Relaxed structures from a DFT study of these cases, among others:
- the reaction 1/2 Cl2(g) → Cl(surface) on initially bare Ni(111), after adsorbing 1.6 Cl per nm²
- the reaction Cl(g) → Cl(surface) on initially bare Ni(111), after adsorbing 1.6 Cl per nm²
- the reaction HCl(g) → Cl(surface) + 1/2 H2(g) on initially bare Ni(111), after adsorbing 1.6 Cl per nm²
- the removal of one surface atom as Ni(g) on initially bare Ni(111), after adsorbing 1.6 Cl per nm²
- the removal of one surface atom as Ni(g) on bare Ni(111)
- the reaction 1/2 Cl2(g) → Cl(surface) on initially bare Ni(111), after adsorbing 4.8 Cl per nm²
- the reaction Cl(g) → Cl(surface) on initially bare Ni(111), after adsorbing 4.8 Cl per nm²
- the reaction HCl(g) → Cl(surface) + 1/2 H2(g) on initially bare Ni(111), after adsorbing 4.8 Cl per nm²

They can include metastable forms and reference structures, such as a clean host or a free molecule. Learned potentials proposed many of the starting structures, and made any amorphous part.

A coverage's candidates (ClNi60, net moment 46.6 μB), relaxed in r2SCAN+rVV10 with the first 24 atoms held:
61
Lattice="8.488 0 0 -4.244 7.3509 0 0 0 28" pbc="T T F"
Ni 2.829 0 2
Ni 7.073 0 2
Ni 0.707 1.225 2
Ni 4.951 1.225 2
Ni -1.415 2.45 2
Ni 2.829 2.45 2
Ni 0.707 3.675 2
Ni 4.951 3.675 2
Ni -1.415 4.901 2
Ni 2.829 4.901 2
Ni -3.537 6.126 2
Ni 0.707 6.126 2
Ni 1.415 0 4.001
Ni 5.659 0 4.001
Ni -0.707 1.225 4.001
Ni 3.537 1.225 4.001
Ni 1.415 2.45 4.001
Ni 5.659 2.45 4.001
Ni -0.707 3.675 4.001
Ni 3.537 3.675 4.001
Ni -2.829 4.901 4.001
Ni 1.415 4.901 4.001
Ni -0.707 6.126 4.001
Ni 3.537 6.126 4.001
Ni 4.245 0 6.004
Ni 2.122 1.225 6.015
Ni 6.367 1.225 6.001
Ni 0 2.451 6.004
Ni 4.245 2.45 6.004
Ni -2.122 3.675 6.015
Ni 2.122 3.676 6.004
Ni 0 4.901 6.001
Ni 4.244 4.9 6.001
Ni -2.123 6.125 6.004
Ni 2.122 6.126 6.015
Ni -4.244 7.35 6.004
Ni 2.828 0.002 8.011
Ni 7.073 0.002 8.008
Ni 0.71 1.225 8.011
Ni 4.934 1.225 8.032
Ni 2.828 2.448 8.011
Ni 7.073 2.448 8.008
Ni 0.716 3.66 8.032
Ni 4.949 3.677 8.008
Ni -1.412 4.901 8.008
Ni 2.832 4.9 8.008
Ni -3.528 6.141 8.032
Ni 0.705 6.124 8.008
Ni 3.569 1.225 10.035
Ni 7.75 1.225 9.969
Ni 1.398 2.478 10.035
Ni 5.666 2.459 9.995
Ni -0.718 3.678 9.995
Ni 3.552 3.702 9.969
Ni 1.418 4.911 9.995
Ni 5.662 4.89 9.995
Ni -0.692 6.099 9.969
Ni 3.526 6.123 9.995
Ni -2.846 7.322 10.035
Ni 1.422 7.342 9.995
Cl 2.122 1.225 11.829

A coverage's candidates (Cl3Ni60, net moment 46.3 μB), relaxed in r2SCAN+rVV10 with the first 24 atoms held:
63
Lattice="8.488 0 0 -4.244 7.3509 0 0 0 28" pbc="T T F"
Ni 2.829 0 2
Ni 7.073 0 2
Ni 0.707 1.225 2
Ni 4.951 1.225 2
Ni -1.415 2.45 2
Ni 2.829 2.45 2
Ni 0.707 3.675 2
Ni 4.951 3.675 2
Ni -1.415 4.901 2
Ni 2.829 4.901 2
Ni -3.537 6.126 2
Ni 0.707 6.126 2
Ni 1.415 0 4.001
Ni 5.659 0 4.001
Ni -0.707 1.225 4.001
Ni 3.537 1.225 4.001
Ni 1.415 2.45 4.001
Ni 5.659 2.45 4.001
Ni -0.707 3.675 4.001
Ni 3.537 3.675 4.001
Ni -2.829 4.901 4.001
Ni 1.415 4.901 4.001
Ni -0.707 6.126 4.001
Ni 3.537 6.126 4.001
Ni 0 -0.001 6
Ni 4.244 0 6
Ni 2.122 1.225 6.009
Ni 6.365 1.225 6
Ni 4.244 2.45 6
Ni 0 2.451 6
Ni -2.122 3.675 6.009
Ni 2.121 3.675 6
Ni 0 4.9 6
Ni 4.244 4.901 6
Ni -2.123 6.126 6
Ni 2.122 6.126 6.009
Ni 2.829 0.001 7.996
Ni 0.708 1.225 7.996
Ni 2.829 2.449 7.996
Ni -1.415 2.451 7.996
Ni 4.952 3.675 7.996
Ni -1.415 4.9 7.996
Ni 2.829 4.901 7.996
Ni 0.708 6.126 7.996
Ni 2.829 7.35 7.996
Ni 4.951 1.225 8.068
Ni 0.707 3.675 8.068
Ni -3.537 6.126 8.068
Ni -0.707 1.225 9.923
Ni 3.537 3.675 9.923
Ni -0.707 6.126 9.923
Ni 5.651 0.014 10.029
Ni 3.553 1.225 10.029
Ni 5.651 2.436 10.029
Ni 1.406 2.464 10.029
Ni -0.691 3.675 10.029
Ni -2.837 4.915 10.029
Ni 1.407 4.886 10.029
Ni 3.553 6.126 10.029
Ni -2.838 7.337 10.029
Cl 2.122 1.225 11.836
Cl -2.122 3.675 11.836
Cl 2.122 6.126 11.836

A coverage's candidates (Cl4Ni60, net moment 46.6 μB), relaxed in r2SCAN+rVV10 with the first 24 atoms held:
64
Lattice="8.488 0 0 -4.244 7.3509 0 0 0 28" pbc="T T F"
Ni 2.829 0 2
Ni 7.073 0 2
Ni 0.707 1.225 2
Ni 4.951 1.225 2
Ni -1.415 2.45 2
Ni 2.829 2.45 2
Ni 0.707 3.675 2
Ni 4.951 3.675 2
Ni -1.415 4.901 2
Ni 2.829 4.901 2
Ni -3.537 6.126 2
Ni 0.707 6.126 2
Ni 1.415 0 4.001
Ni 5.659 0 4.001
Ni -0.707 1.225 4.001
Ni 3.537 1.225 4.001
Ni 1.415 2.45 4.001
Ni 5.659 2.45 4.001
Ni -0.707 3.675 4.001
Ni 3.537 3.675 4.001
Ni -2.829 4.901 4.001
Ni 1.415 4.901 4.001
Ni -0.707 6.126 4.001
Ni 3.537 6.126 4.001
Ni 0 0 6.006
Ni 4.244 0 6.006
Ni 2.122 1.225 6.006
Ni 6.366 1.225 6.006
Ni 0 2.45 5.998
Ni 4.244 2.45 5.998
Ni -2.122 3.675 6.006
Ni 2.122 3.675 6.006
Ni 0 4.901 6.006
Ni 4.244 4.901 6.006
Ni -2.122 6.126 5.998
Ni 2.122 6.126 5.998
Ni 2.836 0.012 8.014
Ni 7.08 0.012 8.014
Ni 0.714 1.213 8.014
Ni 4.958 1.213 8.014
Ni 2.815 2.45 8.014
Ni 7.059 2.45 8.014
Ni 0.714 3.688 8.014
Ni 4.958 3.688 8.014
Ni -1.408 4.888 8.014
Ni 2.836 4.888 8.014
Ni 0.693 6.126 8.014
Ni 4.937 6.126 8.014
Ni 1.415 0 9.997
Ni 5.659 0 9.997
Ni -0.707 1.225 9.997
Ni 3.537 1.225 9.997
Ni 1.414 2.45 9.998
Ni 5.658 2.45 9.998
Ni -0.707 3.675 9.998
Ni 3.537 3.675 9.998
Ni -2.829 4.901 9.998
Ni 1.415 4.901 9.998
Ni -0.708 6.126 9.998
Ni 3.536 6.126 9.998
Cl 0 2.45 11.822
Cl 4.244 2.45 11.822
Cl -2.122 6.126 11.822
Cl 2.122 6.126 11.822

A coverage's candidates (Cl6Ni60, net moment 47.9 μB), relaxed in r2SCAN+rVV10 with the first 24 atoms held:
66
Lattice="8.488 0 0 -4.244 7.3509 0 0 0 28" pbc="T T F"
Ni 2.829 0 2
Ni 7.073 0 2
Ni 0.707 1.225 2
Ni 4.951 1.225 2
Ni -1.415 2.45 2
Ni 2.829 2.45 2
Ni 0.707 3.675 2
Ni 4.951 3.675 2
Ni -1.415 4.901 2
Ni 2.829 4.901 2
Ni -3.537 6.126 2
Ni 0.707 6.126 2
Ni 1.415 0 4.001
Ni 5.659 0 4.001
Ni -0.707 1.225 4.001
Ni 3.537 1.225 4.001
Ni 1.415 2.45 4.001
Ni 5.659 2.45 4.001
Ni -0.707 3.675 4.001
Ni 3.537 3.675 4.001
Ni -2.829 4.901 4.001
Ni 1.415 4.901 4.001
Ni -0.707 6.126 4.001
Ni 3.537 6.126 4.001
Ni 2.128 1.22 5.992
Ni 6.369 1.229 5.996
Ni 0.001 2.458 5.99
Ni 4.248 2.454 6
Ni -2.12 3.687 6.011
Ni 2.113 3.676 6.007
Ni -0.006 4.899 6.031
Ni 4.242 4.9 5.99
Ni -2.114 6.116 6.018
Ni 2.113 6.123 5.991
Ni -4.242 7.349 5.994
Ni 0.002 7.346 5.994
Ni 7.076 0.003 7.969
Ni 0.721 1.237 7.966
Ni 4.965 1.214 7.998
Ni 2.813 2.447 7.991
Ni -1.409 2.473 7.995
Ni 4.957 3.706 8.008
Ni 2.822 4.895 7.992
Ni 0.684 6.132 8.034
Ni 4.95 6.101 8.007
Ni -1.383 7.333 8.01
Ni 0.682 3.661 8.06
Ni -1.405 4.886 8.122
Ni 1.409 0.016 9.864
Ni -0.688 1.205 9.899
Ni 5.65 2.437 9.917
Ni 5.708 0.05 10.024
Ni 3.601 1.235 9.97
Ni 3.503 3.706 9.953
Ni 1.431 4.899 9.953
Ni 3.501 6.133 9.966
Ni 1.479 2.399 10.108
Ni 5.574 4.925 10.166
Ni -0.686 6.207 10.187
Ni -0.723 3.656 10.375
Cl 0.077 1.971 11.85
Cl 3.076 2.463 11.802
Cl -2.378 6.588 11.845
Cl 5.921 3.461 11.879
Cl 0.297 5.029 11.887
Cl 2.647 6.799 11.895

A coverage's candidates (Cl9Ni60, net moment 45.7 μB), relaxed in r2SCAN+rVV10 with the first 24 atoms held:
69
Lattice="8.488 0 0 -4.244 7.3509 0 0 0 28" pbc="T T F"
Ni 2.829 0 2
Ni 7.073 0 2
Ni 0.707 1.225 2
Ni 4.951 1.225 2
Ni -1.415 2.45 2
Ni 2.829 2.45 2
Ni 0.707 3.675 2
Ni 4.951 3.675 2
Ni -1.415 4.901 2
Ni 2.829 4.901 2
Ni -3.537 6.126 2
Ni 0.707 6.126 2
Ni 1.415 0 4.001
Ni 5.659 0 4.001
Ni -0.707 1.225 4.001
Ni 3.537 1.225 4.001
Ni 1.415 2.45 4.001
Ni 5.659 2.45 4.001
Ni -0.707 3.675 4.001
Ni 3.537 3.675 4.001
Ni -2.829 4.901 4.001
Ni 1.415 4.901 4.001
Ni -0.707 6.126 4.001
Ni 3.537 6.126 4.001
Ni -0.001 0.007 5.999
Ni 4.246 0.001 6.013
Ni 2.118 1.234 5.99
Ni 6.361 1.22 6.011
Ni 4.238 2.445 5.991
Ni -0.004 2.46 6.013
Ni 2.128 3.679 6.024
Ni 6.366 3.668 5.984
Ni 0.009 4.902 5.982
Ni 4.244 4.901 6.01
Ni -2.122 6.131 5.998
Ni 2.128 6.127 6.005
Ni 2.818 0.022 7.995
Ni 7.095 0.007 8.034
Ni 0.709 1.237 7.99
Ni 4.948 1.231 8.027
Ni -1.403 2.433 8.026
Ni 2.82 2.438 8.037
Ni 4.95 3.649 7.986
Ni 0.725 3.659 8.019
Ni -1.401 4.866 7.953
Ni 0.731 6.112 8.005
Ni 4.93 6.145 7.998
Ni 2.824 4.905 8.058
Ni 5.667 4.879 9.864
Ni -0.732 6.156 9.868
Ni 1.397 0.079 9.99
Ni 5.669 0.053 9.958
Ni 5.649 2.458 10.032
Ni -0.688 3.592 9.988
Ni 3.564 3.637 9.958
Ni 3.554 1.196 10.068
Ni 1.463 4.874 10.098
Ni 3.521 6.215 10.145
Cl 0.394 1.85 11.086
Cl -0.183 5.057 11.662
Cl -3.275 5.961 11.691
Cl 2.723 3.902 11.996
Cl 2.295 7.095 11.982
Cl 5.91 2.852 12.233
Cl 3.356 0.807 12.285
Ni 7.572 1.575 13.071
Ni 1.692 2.089 13.105
Cl 0.608 0.325 14.228
Cl 0.149 3.352 14.213

A coverage's candidates (Cl12Ni60, net moment 40.1 μB), relaxed in r2SCAN+rVV10 with the first 24 atoms held:
72
Lattice="8.488 0 0 -4.244 7.3509 0 0 0 28" pbc="T T F"
Ni 2.829 0 2
Ni 7.073 0 2
Ni 0.707 1.225 2
Ni 4.951 1.225 2
Ni -1.415 2.45 2
Ni 2.829 2.45 2
Ni 0.707 3.675 2
Ni 4.951 3.675 2
Ni -1.415 4.901 2
Ni 2.829 4.901 2
Ni -3.537 6.126 2
Ni 0.707 6.126 2
Ni 1.415 0 4.001
Ni 5.659 0 4.001
Ni -0.707 1.225 4.001
Ni 3.537 1.225 4.001
Ni 1.415 2.45 4.001
Ni 5.659 2.45 4.001
Ni -0.707 3.675 4.001
Ni 3.537 3.675 4.001
Ni -2.829 4.901 4.001
Ni 1.415 4.901 4.001
Ni -0.707 6.126 4.001
Ni 3.537 6.126 4.001
Ni 4.249 0.009 6.016
Ni 2.113 1.22 5.988
Ni 6.357 1.216 6.03
Ni -0.002 2.441 5.996
Ni 4.246 2.448 5.995
Ni 2.125 3.678 5.988
Ni 6.365 3.671 5.993
Ni -0.001 4.9 6.003
Ni 4.245 4.905 5.998
Ni -2.111 6.123 5.987
Ni 2.123 6.126 6.019
Ni 4.237 7.346 6.009
Ni 0.702 1.212 8.017
Ni 2.816 2.429 7.951
Ni 7.062 2.452 7.999
Ni 0.723 3.683 7.988
Ni 4.949 3.672 7.997
Ni -1.432 4.883 8.012
Ni 2.83 4.911 8.025
Ni -3.529 6.115 7.967
Ni 0.678 6.135 8.039
Ni -1.414 7.345 8.008
Ni 7.083 0.007 8.072
Ni 4.941 1.224 8.072
Ni 0.053 2.514 9.891
Ni 3.533 3.513 9.909
Ni 2.214 1.283 9.964
Ni 6.199 3.615 9.976
Ni 1.454 4.852 9.987
Ni 3.797 5.961 9.998
Ni -0.855 6.122 9.967
Ni 5.611 0.021 10.053
Cl -2.771 6.767 11.074
Cl 5.823 1.842 11.377
Cl -0.272 4.117 11.52
Cl 2.708 2.601 11.8
Cl 2.378 6.063 11.759
Cl 5.223 4.453 13.16
Cl -0.497 7.281 13.438
Cl 0.149 1.156 13.5
Ni 4.345 2.148 13.52
Ni 1.079 3.201 13.551
Ni -2.689 6.755 13.615
Cl 2.771 2.935 15.001
Cl -0.11 4.351 15.066
Cl 5.877 1.93 15.234
Ni -2.334 4.138 15.243
Cl -2.823 6.237 15.856
